Relaxed structures from a DFT study of the etch step (*N)2SiF2 + HF(g) + iPrOH(g) → (*N)SiF3 + *NH + CH3(CH(CH3)(OH))(g) (HF breaking the Si-N back bond, with iPrOH as the proton's relay; once the site has reacted with 1 HF; the site also has a dative bond to *NH2) on β-Si3N4(0001) with 6.0 NH2 and 6.0 NH per nm²

They can include metastable forms, forms that only their symmetry keeps from distorting, and reference structures, such as a clean host or a free molecule. Many lattices were held, and may come from another functional. Learned potentials proposed many of the starting structures, and made any amorphous part.

A slab (3 F, 45 H, 68 N and 45 Si atoms), relaxed in r2SCAN+rVV10 with the first 60 atoms held:
161
Lattice="13.1581 0 0 -6.5791 11.3953 0 0 0 27.5" pbc="T T F"
H 10.907 0.976 6
H 6.859 1.361 6
H 1.971 1.461 6
H 4.328 4.775 6
H 0.28 5.159 6
H 8.55 5.26 6
H -2.251 8.573 6
H 6.859 8.958 6
H 1.971 9.058 6
H 4.546 1.866 6.36
H -0.657 2.727 6.36
H 9.269 3.005 6.359
H -2.033 5.664 6.36
H 5.922 6.525 6.36
H 2.689 6.803 6.359
H 4.546 9.463 6.36
H -0.657 10.323 6.36
H -3.89 10.602 6.359
N 8.772 0 7.197
Si 10.487 0.212 7.197
Si 7.731 1.379 7.197
Si 1.52 2.207 7.197
N -0.203 2.392 7.197
N 4.609 2.426 7.197
N 8.752 2.779 7.197
N 2.193 3.798 7.197
Si 3.908 4.011 7.197
Si 1.152 5.177 7.197
Si 8.099 6.006 7.197
N -1.97 6.225 7.197
N 6.376 6.191 7.197
N 2.173 6.577 7.197
N -4.386 7.597 7.197
Si -2.672 7.809 7.197
Si 7.731 8.975 7.197
Si 1.52 9.804 7.197
N -0.203 9.989 7.197
N 4.609 10.023 7.197
N -4.406 10.375 7.197
N 4.386 0 8.649
N 10.985 1.02 8.649
N 1.97 1.372 8.649
N 6.783 1.406 8.649
Si 5.059 1.591 8.649
Si -1.152 2.42 8.649
Si 9.251 3.586 8.649
N -2.193 3.799 8.649
N 4.406 4.818 8.649
N 0.203 5.205 8.649
N 8.549 5.171 8.649
Si -1.52 5.389 8.649
Si 5.427 6.218 8.649
Si 2.672 7.384 8.649
N 4.386 7.597 8.649
N -2.173 8.617 8.649
N 1.97 8.969 8.649
N 6.782 9.003 8.649
Si 5.059 9.188 8.649
Si -1.152 10.017 8.649
Si -3.908 11.183 8.649
N 8.79 0.003 10.141
Si 10.511 0.204 10.114
Si 7.744 1.386 10.098
Si 1.506 2.205 10.114
N -0.224 2.411 10.118
N 4.607 2.416 10.086
N 8.761 2.789 10.092
N 2.19 3.784 10.147
Si 3.907 4.004 10.107
Si 1.154 5.182 10.109
Si 8.067 6.002 10.101
N -1.957 6.234 10.076
N 6.341 6.168 10.104
N 2.175 6.585 10.089
N 8.764 7.581 10.116
Si -2.678 7.81 10.097
Si 7.74 8.969 10.094
Si 1.514 9.805 10.102
N -0.209 9.993 10.089
N 4.627 10.014 10.098
N -4.358 10.338 10.082
N 1.821 1.249 11.544
N 6.809 1.426 11.549
Si 5.094 1.61 11.543
Si -1.21 2.479 11.538
Si 9.216 3.624 11.544
Si -1.513 5.43 11.536
Si 2.671 7.396 11.547
N -2.19 8.624 11.543
N 6.798 9.004 11.545
Si -1.158 10.008 11.547
Si -3.856 11.141 11.545
N 4.413 0.024 11.611
N 11.039 1.009 11.592
N 10.927 3.849 11.596
N 4.347 4.796 11.577
N 0.205 5.205 11.56
N 8.499 5.18 11.554
Si 5.391 6.178 11.572
N 4.387 7.59 11.639
N 1.955 8.97 11.553
Si 5.085 9.168 11.55
H 0.905 0.848 11.773
N 4.56 2.467 12.902
N 8.754 2.727 12.922
N -2.037 6.291 12.898
N 2.197 6.506 12.918
N -0.155 10.02 12.927
N 4.571 10.035 12.93
N -4.344 10.284 12.93
Si 10.473 0.193 13.037
Si 7.725 1.367 13.019
Si 3.794 3.985 13.039
Si 1.133 5.186 13.045
Si 8.099 6.016 13.02
N 6.4 6.193 12.952
Si -2.707 7.854 13.029
Si 7.727 8.968 13.017
Si 1.537 9.8 13.018
N -0.372 2.674 13.118
N 8.751 7.6 13.14
N 8.769 0.003 13.17
N 2.079 3.755 13.291
H -0.571 3.642 13.42
H 4.192 1.818 13.59
H -2.356 5.664 13.633
H 2.945 6.463 13.613
H 6.048 6.851 13.647
H 4.183 9.398 13.628
H -0.509 10.67 13.627
H -1.031 2.154 13.743
H 9.346 2.937 13.716
H -4.339 10.883 13.749
F 0.655 0.752 14.027
Si 1.313 2.298 13.966
N 6.731 1.318 14.422
N 4.27 4.895 14.43
N 8.664 5.191 14.434
N 0.084 5.27 14.4
N 6.749 8.929 14.431
N 2.099 8.971 14.418
N 11.002 0.984 14.488
H -0.515 6.069 14.538
N -2.177 8.507 14.526
F 2.708 1.615 14.551
H 6.046 2.046 14.57
H 5.255 5.074 14.568
H 1.796 8.017 14.566
H -1.196 8.756 14.551
H 6.128 9.71 14.592
H 8.163 4.362 14.722
H 11.859 0.661 14.922
H -2.713 9.286 14.886
H 10.303 1.19 15.186
H 8.817 5.805 15.225
H 7.162 1.015 15.284
H 3.816 4.61 15.288
H 0.379 4.825 15.257
H 7.261 8.695 15.273
H 2.082 9.504 15.277
F 0.749 2.787 15.419

A slab (3 F, 45 H, 68 N and 45 Si atoms), relaxed in r2SCAN+rVV10 with the first 60 atoms held:
161
Lattice="13.1581 0 0 -6.5791 11.3953 0 0 0 27.5" pbc="T T F"
H 10.907 0.976 6
H 6.859 1.361 6
H 1.971 1.461 6
H 4.328 4.775 6
H 0.28 5.159 6
H 8.55 5.26 6
H -2.251 8.573 6
H 6.859 8.958 6
H 1.971 9.058 6
H 4.546 1.866 6.36
H -0.657 2.727 6.36
H 9.269 3.005 6.359
H -2.033 5.664 6.36
H 5.922 6.525 6.36
H 2.689 6.803 6.359
H 4.546 9.463 6.36
H -0.657 10.323 6.36
H -3.89 10.602 6.359
N 8.772 0 7.197
Si 10.487 0.212 7.197
Si 7.731 1.379 7.197
Si 1.52 2.207 7.197
N -0.203 2.392 7.197
N 4.609 2.426 7.197
N 8.752 2.779 7.197
N 2.193 3.798 7.197
Si 3.908 4.011 7.197
Si 1.152 5.177 7.197
Si 8.099 6.006 7.197
N -1.97 6.225 7.197
N 6.376 6.191 7.197
N 2.173 6.577 7.197
N -4.386 7.597 7.197
Si -2.672 7.809 7.197
Si 7.731 8.975 7.197
Si 1.52 9.804 7.197
N -0.203 9.989 7.197
N 4.609 10.023 7.197
N -4.406 10.375 7.197
N 4.386 0 8.649
N 10.985 1.02 8.649
N 1.97 1.372 8.649
N 6.783 1.406 8.649
Si 5.059 1.591 8.649
Si -1.152 2.42 8.649
Si 9.251 3.586 8.649
N -2.193 3.799 8.649
N 4.406 4.818 8.649
N 0.203 5.205 8.649
N 8.549 5.171 8.649
Si -1.52 5.389 8.649
Si 5.427 6.218 8.649
Si 2.672 7.384 8.649
N 4.386 7.597 8.649
N -2.173 8.617 8.649
N 1.97 8.969 8.649
N 6.782 9.003 8.649
Si 5.059 9.188 8.649
Si -1.152 10.017 8.649
Si -3.908 11.183 8.649
N 8.79 0.003 10.141
Si 10.511 0.203 10.114
Si 7.744 1.386 10.098
Si 1.506 2.205 10.114
N -0.224 2.411 10.118
N 4.607 2.416 10.086
N 8.761 2.789 10.092
N 2.19 3.784 10.147
Si 3.907 4.004 10.107
Si 1.154 5.182 10.109
Si 8.067 6.002 10.1
N -1.957 6.234 10.076
N 6.342 6.168 10.104
N 2.175 6.585 10.089
N 8.764 7.581 10.116
Si -2.678 7.81 10.097
Si 7.74 8.969 10.095
Si 1.513 9.805 10.103
N -0.209 9.993 10.089
N 4.627 10.014 10.097
N -4.358 10.338 10.083
N 1.82 1.249 11.545
N 6.81 1.426 11.55
Si 5.094 1.61 11.543
Si -1.211 2.479 11.538
Si 9.215 3.624 11.544
Si -1.514 5.43 11.536
Si 2.671 7.396 11.547
N -2.19 8.624 11.543
N 6.798 9.004 11.545
Si -1.158 10.008 11.547
Si -3.855 11.141 11.545
N 4.413 0.024 11.611
N 11.039 1.009 11.592
N 10.926 3.849 11.596
N 4.347 4.796 11.576
N 0.205 5.205 11.56
N 8.499 5.18 11.555
Si 5.391 6.178 11.572
N 4.386 7.59 11.638
N 1.955 8.97 11.554
Si 5.085 9.168 11.55
H 0.904 0.847 11.772
N 4.561 2.467 12.902
N 8.755 2.727 12.922
N -2.037 6.29 12.898
N 2.196 6.505 12.918
N -0.154 10.02 12.927
N 4.571 10.034 12.929
N -4.344 10.284 12.931
Si 10.473 0.193 13.037
Si 7.725 1.367 13.019
Si 3.794 3.985 13.038
Si 1.133 5.185 13.045
Si 8.098 6.016 13.02
N 6.4 6.193 12.952
Si -2.707 7.854 13.029
Si 7.727 8.968 13.017
Si 1.537 9.8 13.018
N -0.372 2.674 13.117
N 8.751 7.6 13.14
N 8.77 0.003 13.171
N 2.079 3.754 13.291
H -0.569 3.642 13.419
H 4.193 1.819 13.591
H -2.359 5.664 13.633
H 2.944 6.463 13.613
H 6.048 6.851 13.647
H 4.184 9.398 13.628
H -0.509 10.67 13.628
H -1.032 2.155 13.742
H 9.352 2.931 13.714
H -4.339 10.883 13.75
F 0.652 0.75 14.024
Si 1.313 2.296 13.962
N 6.731 1.317 14.422
N 4.27 4.895 14.43
N 8.665 5.192 14.434
N 0.084 5.268 14.4
N 6.749 8.929 14.431
N 2.099 8.97 14.418
N 11.003 0.983 14.488
F 2.707 1.609 14.545
H -0.517 6.066 14.538
N -2.177 8.507 14.527
H 6.046 2.046 14.57
H 5.255 5.073 14.569
H 1.796 8.017 14.565
H -1.195 8.755 14.551
H 6.129 9.711 14.593
H 8.169 4.359 14.72
H 11.863 0.663 14.918
H -2.713 9.286 14.886
H 10.304 1.178 15.19
H 8.814 5.806 15.226
H 7.162 1.014 15.284
H 3.815 4.61 15.288
H 0.377 4.821 15.257
H 7.261 8.694 15.272
H 2.082 9.503 15.278
F 0.75 2.782 15.417

A slab (3 F, 45 H, 68 N and 45 Si atoms), relaxed in r2SCAN+rVV10 with the first 60 atoms held:
161
Lattice="13.1581 0 0 -6.5791 11.3953 0 0 0 27.5" pbc="T T F"
H 10.907 0.976 6
H 6.859 1.361 6
H 1.971 1.461 6
H 4.328 4.775 6
H 0.28 5.159 6
H 8.55 5.26 6
H -2.251 8.573 6
H 6.859 8.958 6
H 1.971 9.058 6
H 4.546 1.866 6.36
H -0.657 2.727 6.36
H 9.268 3.005 6.359
H -2.033 5.664 6.36
H 5.922 6.525 6.36
H 2.69 6.803 6.359
H 4.546 9.463 6.36
H -0.657 10.323 6.36
H -3.89 10.602 6.359
N 8.772 0 7.197
Si 10.487 0.212 7.197
Si 7.731 1.378 7.197
Si 1.52 2.207 7.197
N -0.203 2.392 7.197
N 4.609 2.426 7.197
N 8.752 2.779 7.197
N 2.193 3.798 7.197
Si 3.908 4.011 7.197
Si 1.152 5.177 7.197
Si 8.099 6.006 7.197
N -1.97 6.225 7.197
N 6.376 6.19 7.197
N 2.173 6.577 7.197
N -4.386 7.597 7.197
Si -2.672 7.809 7.197
Si 7.731 8.975 7.197
Si 1.52 9.804 7.197
N -0.203 9.989 7.197
N 4.609 10.023 7.197
N -4.406 10.375 7.197
N 4.386 0 8.649
N 10.985 1.02 8.649
N 1.97 1.372 8.649
N 6.782 1.406 8.649
Si 5.059 1.591 8.649
Si -1.152 2.42 8.649
Si 9.251 3.586 8.649
N -2.193 3.798 8.649
N 4.406 4.818 8.649
N 0.203 5.205 8.649
N 8.549 5.171 8.649
Si -1.52 5.39 8.649
Si 5.427 6.218 8.649
Si 2.672 7.384 8.649
N 4.386 7.597 8.649
N -2.173 8.617 8.649
N 1.97 8.969 8.649
N 6.782 9.003 8.649
Si 5.059 9.188 8.649
Si -1.152 10.017 8.649
Si -3.908 11.183 8.649
N 8.791 0.005 10.145
Si 10.514 0.206 10.118
Si 7.744 1.387 10.099
Si 1.511 2.203 10.102
N -0.217 2.398 10.119
N 4.634 2.426 10.087
N 8.765 2.788 10.094
N 2.19 3.792 10.15
Si 3.911 4.002 10.11
Si 1.156 5.185 10.108
Si 8.07 6.001 10.101
N -1.96 6.229 10.077
N 6.342 6.161 10.107
N 2.176 6.588 10.089
N 8.763 7.585 10.113
Si -2.678 7.806 10.097
Si 7.734 8.973 10.098
Si 1.516 9.807 10.102
N -0.207 9.986 10.09
N 4.626 10.013 10.098
N -4.391 10.363 10.09
N 2.018 1.338 11.489
Si 5.093 1.589 11.537
Si 9.233 3.617 11.545
Si -1.516 5.419 11.535
Si 2.678 7.398 11.543
N -2.192 8.617 11.543
N 6.794 8.988 11.545
Si 5.086 9.167 11.55
Si -3.872 11.155 11.543
N 4.421 0 11.625
N 11.038 1.005 11.601
N 6.81 1.425 11.555
Si -1.175 2.453 11.559
N -2.211 3.829 11.604
N 4.345 4.792 11.591
N 0.206 5.213 11.561
N 8.514 5.177 11.553
Si 5.394 6.176 11.575
N 4.39 7.587 11.638
N 1.962 8.971 11.553
Si -1.154 9.995 11.551
H 2.572 1.983 12.049
N 4.499 2.446 12.887
N 8.758 2.726 12.924
N -2.048 6.282 12.894
N 2.208 6.507 12.912
N -0.148 10 12.932
N 4.569 10.027 12.934
N -4.367 10.307 12.938
Si 10.474 0.187 13.039
Si 7.729 1.366 13.02
Si 1.121 5.21 13.046
Si 8.107 6.016 13.016
N 6.406 6.186 12.955
Si -2.708 7.849 13.027
Si 7.725 8.974 13.014
Si 1.542 9.795 13.02
Si 3.794 3.999 13.062
N 8.751 7.605 13.136
N 8.769 0 13.177
N -0.373 2.674 13.172
N 2.064 3.775 13.328
H -0.619 3.638 13.445
H 4.219 1.811 13.627
H -2.362 5.656 13.632
H 2.944 6.482 13.618
H 6.066 6.862 13.641
H 4.171 9.387 13.623
H -0.51 10.648 13.63
H 9.334 2.952 13.725
H -4.466 10.937 13.728
H -1.045 2.137 13.774
Si 1.281 2.396 14.136
F 0.746 0.826 14.176
N 6.726 1.328 14.419
N 8.671 5.193 14.434
N 0.078 5.336 14.401
N 6.746 8.922 14.43
N 2.11 8.966 14.421
N 11.01 0.968 14.495
N 4.3 4.88 14.453
H -0.529 6.135 14.497
N -2.181 8.505 14.525
H 6.066 2.076 14.582
H 5.284 5.085 14.557
H 1.791 8.02 14.58
H -1.199 8.755 14.55
H 6.101 9.684 14.582
H 8.156 4.375 14.731
F 2.713 1.827 14.765
H 11.846 0.614 14.945
H -2.718 9.292 14.866
H 10.312 1.211 15.183
H 8.829 5.813 15.219
H 7.145 1.003 15.279
H 3.876 4.58 15.321
H 0.375 4.945 15.282
H 7.262 8.708 15.274
H 2.1 9.507 15.276
F 0.654 2.917 15.535

A slab (3 F, 45 H, 68 N and 45 Si atoms), relaxed in r2SCAN+rVV10 with the first 60 atoms held:
161
Lattice="13.1581 0 0 -6.5791 11.3953 0 0 0 27.5" pbc="T T F"
H 10.907 0.976 6
H 6.859 1.361 6
H 1.971 1.461 6
H 4.328 4.775 6
H 0.28 5.159 6
H 8.55 5.26 6
H -2.251 8.573 6
H 6.859 8.958 6
H 1.971 9.058 6
H 4.546 1.866 6.36
H -0.657 2.727 6.36
H 9.269 3.005 6.359
H -2.033 5.664 6.36
H 5.922 6.525 6.36
H 2.689 6.803 6.359
H 4.546 9.463 6.36
H -0.657 10.323 6.36
H -3.89 10.602 6.359
N 8.772 0 7.197
Si 10.487 0.212 7.197
Si 7.731 1.379 7.197
Si 1.52 2.207 7.197
N -0.203 2.392 7.197
N 4.609 2.426 7.197
N 8.752 2.779 7.197
N 2.193 3.798 7.197
Si 3.908 4.011 7.197
Si 1.152 5.177 7.197
Si 8.099 6.006 7.197
N -1.97 6.225 7.197
N 6.376 6.191 7.197
N 2.173 6.577 7.197
N -4.386 7.597 7.197
Si -2.672 7.809 7.197
Si 7.731 8.975 7.197
Si 1.52 9.804 7.197
N -0.203 9.989 7.197
N 4.609 10.023 7.197
N -4.406 10.375 7.197
N 4.386 0 8.649
N 10.985 1.02 8.649
N 1.97 1.372 8.649
N 6.783 1.406 8.649
Si 5.059 1.591 8.649
Si -1.152 2.42 8.649
Si 9.251 3.586 8.649
N -2.193 3.799 8.649
N 4.406 4.818 8.649
N 0.203 5.205 8.649
N 8.549 5.171 8.649
Si -1.52 5.389 8.649
Si 5.427 6.218 8.649
Si 2.672 7.384 8.649
N 4.386 7.597 8.649
N -2.173 8.617 8.649
N 1.97 8.969 8.649
N 6.782 9.003 8.649
Si 5.059 9.188 8.649
Si -1.152 10.017 8.649
Si -3.908 11.183 8.649
N 8.767 0.004 10.128
Si 10.486 0.2 10.098
Si 7.736 1.395 10.102
Si 1.505 2.214 10.09
N -0.221 2.401 10.094
N 4.631 2.423 10.093
N 8.764 2.794 10.098
Si 3.915 4 10.111
Si 1.159 5.189 10.118
Si 8.085 6.002 10.101
N -1.94 6.212 10.101
N 6.358 6.177 10.092
N 2.179 6.593 10.093
N 8.775 7.588 10.129
Si -2.661 7.794 10.103
Si 7.744 8.98 10.099
Si 1.505 9.808 10.098
N -0.218 9.988 10.094
N 4.618 10.015 10.091
N -4.384 10.369 10.089
N 2.196 3.801 10.167
N 2.002 1.335 11.448
Si 5.067 1.586 11.55
Si -1.167 2.405 11.547
Si 2.679 7.413 11.54
Si 5.088 9.191 11.548
Si -3.897 11.176 11.548
N 10.973 1.003 11.555
N 6.79 1.43 11.557
Si 9.254 3.606 11.558
N 4.392 4.809 11.579
N 0.242 5.199 11.597
N 8.541 5.176 11.553
Si -1.486 5.387 11.568
Si 5.417 6.216 11.552
N 4.394 7.608 11.633
N -2.171 8.607 11.552
N 1.959 8.981 11.55
N 6.803 9.021 11.552
Si -1.155 10.001 11.558
N -2.182 3.8 11.662
N -2.178 11.389 11.664
H 2.186 1.953 12.231
N 4.511 2.462 12.917
N 8.753 2.726 12.938
N -2.041 6.266 12.918
N 6.448 6.254 12.905
N 2.208 6.534 12.916
N -0.152 9.996 12.94
N 4.575 10.056 12.933
N -4.438 10.36 12.945
Si 10.463 0.217 13.015
Si 7.717 1.366 13.016
N -0.195 2.372 12.966
Si 8.135 6.029 13.006
Si -2.684 7.846 13.021
Si 7.722 8.981 13.026
Si 1.54 9.797 13.021
H 0.289 1.483 13.074
Si 3.954 4.074 13.084
Si 1.14 5.225 13.101
N 8.759 0 13.176
N -4.383 7.62 13.181
N 2.238 3.912 13.533
H 9.486 2.724 13.644
H -2.417 5.642 13.631
H 2.937 6.551 13.628
H 6.102 6.922 13.595
H 4.181 9.418 13.626
H -0.511 10.651 13.634
H 4.264 1.811 13.655
H -3.778 10.438 13.715
H -0.811 2.517 13.758
N 6.713 1.318 14.424
N 4.555 4.947 14.43
N 8.671 5.193 14.422
H -0.433 6.276 14.39
N -2.225 8.717 14.436
N 6.719 8.88 14.431
N 2.111 8.975 14.428
N 10.883 1.056 14.484
H 5.54 5.16 14.478
N 0.225 5.516 14.525
F 2.18 1.373 14.552
H 6.126 2.119 14.613
H 8.329 4.253 14.572
H 1.779 8.037 14.613
H -1.245 8.901 14.595
H 6.069 9.634 14.598
H 11.824 0.973 14.849
Si 1.92 2.912 14.841
H -0.272 4.758 14.971
H 10.231 0.851 15.231
H 7.181 1.014 15.268
H 4.148 4.747 15.331
H 8.624 5.74 15.272
H -2.692 8.43 15.285
H 7.222 8.643 15.277
H 2.107 9.533 15.272
F 0.507 2.942 15.563
F 2.918 3.188 16.054

A slab (3 F, 45 H, 68 N and 45 Si atoms), relaxed in r2SCAN+rVV10 with the first 60 atoms held:
161
Lattice="13.1581 0 0 -6.5791 11.3953 0 0 0 27.5" pbc="T T F"
H 10.907 0.976 6
H 6.859 1.361 6
H 1.971 1.461 6
H 4.328 4.775 6
H 0.28 5.159 6
H 8.55 5.26 6
H -2.251 8.573 6
H 6.859 8.958 6
H 1.971 9.058 6
H 4.546 1.866 6.36
H -0.657 2.727 6.36
H 9.269 3.005 6.359
H -2.033 5.664 6.36
H 5.922 6.525 6.36
H 2.689 6.803 6.359
H 4.546 9.463 6.36
H -0.657 10.323 6.36
H -3.89 10.602 6.359
N 8.772 0 7.197
Si 10.487 0.212 7.197
Si 7.731 1.379 7.197
Si 1.52 2.207 7.197
N -0.203 2.392 7.197
N 4.609 2.426 7.197
N 8.752 2.779 7.197
N 2.193 3.798 7.197
Si 3.908 4.011 7.197
Si 1.152 5.177 7.197
Si 8.099 6.006 7.197
N -1.97 6.225 7.197
N 6.376 6.191 7.197
N 2.173 6.577 7.197
N -4.386 7.597 7.197
Si -2.672 7.809 7.197
Si 7.731 8.975 7.197
Si 1.52 9.804 7.197
N -0.203 9.989 7.197
N 4.609 10.023 7.197
N -4.406 10.375 7.197
N 4.386 0 8.649
N 10.985 1.02 8.649
N 1.97 1.372 8.649
N 6.783 1.406 8.649
Si 5.059 1.591 8.649
Si -1.152 2.42 8.649
Si 9.251 3.586 8.649
N -2.193 3.799 8.649
N 4.406 4.818 8.649
N 0.203 5.205 8.649
N 8.549 5.171 8.649
Si -1.52 5.389 8.649
Si 5.427 6.218 8.649
Si 2.672 7.384 8.649
N 4.386 7.597 8.649
N -2.173 8.617 8.649
N 1.97 8.969 8.649
N 6.782 9.003 8.649
Si 5.059 9.188 8.649
Si -1.152 10.017 8.649
Si -3.908 11.183 8.649
N 8.756 0.013 10.115
Si 10.473 0.21 10.097
Si 7.73 1.408 10.105
N -0.225 2.395 10.11
N 4.608 2.418 10.087
N 8.755 2.811 10.103
Si 3.904 4.005 10.11
Si 1.16 5.184 10.121
Si 8.087 5.999 10.097
N -1.943 6.215 10.103
N 6.366 6.188 10.085
N 2.175 6.595 10.099
N 8.781 7.577 10.12
Si -2.664 7.796 10.096
Si 7.736 8.949 10.09
Si 1.507 9.818 10.09
N -0.213 9.985 10.084
N 4.621 10.03 10.092
N -4.349 10.311 10.062
Si 1.517 2.174 10.152
N 2.185 3.786 10.166
Si -3.827 11.177 11.447
N 10.866 1.069 11.549
N 1.96 1.275 11.537
Si -1.217 2.399 11.52
Si 5.422 6.234 11.542
Si 2.67 7.44 11.54
N -2.183 8.629 11.544
N 6.787 8.939 11.532
N 1.947 9.003 11.545
Si -1.136 10.001 11.545
N 6.78 1.459 11.554
Si 5.059 1.616 11.558
Si 9.241 3.615 11.571
N 4.411 4.831 11.551
N 0.233 5.232 11.604
N 8.553 5.197 11.557
Si -1.491 5.406 11.576
N 4.385 7.617 11.626
Si 5.07 9.205 11.558
N -2.149 11.393 11.636
N -2.184 3.814 11.687
F 13.079 0.009 12.141
H 0.652 3.085 12.684
N -0.046 2.363 12.896
N 4.51 2.476 12.925
N 6.444 6.248 12.907
N -2.023 6.288 12.942
N -0.166 10.001 12.941
N 4.48 10.045 12.927
N -4.512 10.493 12.948
Si 10.422 0.238 13.011
Si 7.688 1.395 13.024
N 8.719 2.764 12.962
Si 3.948 4.089 13.043
Si 8.131 6.063 12.998
N 2.171 6.646 12.958
Si -2.671 7.866 13.016
Si 7.681 8.976 13
Si 1.527 9.821 13.017
Si 1.033 0.8 13.064
Si 1.143 5.305 13.1
N 8.723 0.028 13.17
N -4.374 7.668 13.151
N 2.256 4.04 13.366
H 3.948 1.858 13.507
H 9.488 2.72 13.632
H -2.459 5.662 13.622
H 2.943 6.597 13.622
H 6.072 6.871 13.623
H 4.024 9.41 13.584
H -0.502 10.702 13.604
H -0.518 2.676 13.746
H -3.773 10.441 13.657
H 2.026 3.226 13.922
F 2.198 1.436 14.103
N 10.861 1.185 14.398
N 6.663 1.303 14.406
N 4.521 4.949 14.43
N 8.697 5.256 14.419
N -2.277 8.801 14.409
N 6.691 8.879 14.398
N 2.087 9.033 14.45
F 0.25 0.322 14.472
H 5.937 2 14.507
N 0.105 5.188 14.465
H 6.054 9.655 14.528
H 8.38 4.304 14.551
H 5.514 5.048 14.586
H -0.644 5.855 14.575
H 1.761 8.097 14.64
H -1.307 9.021 14.583
H 11.78 0.995 14.783
H 10.171 1.114 15.136
H 7.226 8.734 15.246
H 7.111 1.08 15.284
H 4.027 4.721 15.282
H 0.57 4.99 15.341
H 8.614 5.794 15.272
H -2.756 8.521 15.255
H 2.064 9.615 15.277
